Relaxed surfaces of GeAsSe (Pnna)

Miller indices refer to the conventional cell with roughly a = 5.1 Å, b = 10.1 Å, c = 11.7 Å. A slab's termination, or an adsorbate's site, needn't be the most stable one. Unless it was free, the lattice is the bulk crystal's, which may come from another functional.

A (001) slab (8 As, 8 Ge and 8 Se atoms), relaxed in r2SCAN+rVV10:
24
Lattice="5.0854 0 0 0 10.188 0 0 0 23.1862" pbc="T T F"
Se 2.191 1.598 6.924
Se 0.352 8.59 6.924
As 4.69 4.231 7.201
As 2.938 5.957 7.201
Ge 1.271 0 8.393
Ge 3.586 2.55 8.6
Ge 4.042 7.638 8.6
Ge 1.271 5.094 8.812
As 4.689 0.867 10.003
As 2.939 9.321 10.003
Se 2.18 3.488 10.276
Se 0.363 6.7 10.276
Se 4.723 3.488 12.91
Se 2.905 6.7 12.91
As 2.146 0.867 13.183
As 0.396 9.321 13.183
Ge 3.814 5.094 14.375
Ge 1.043 2.55 14.586
Ge 1.499 7.638 14.586
Ge 3.814 0 14.793
As 2.147 4.231 15.985
As 0.395 5.957 15.985
Se 4.734 1.598 16.262
Se 2.894 8.59 16.262
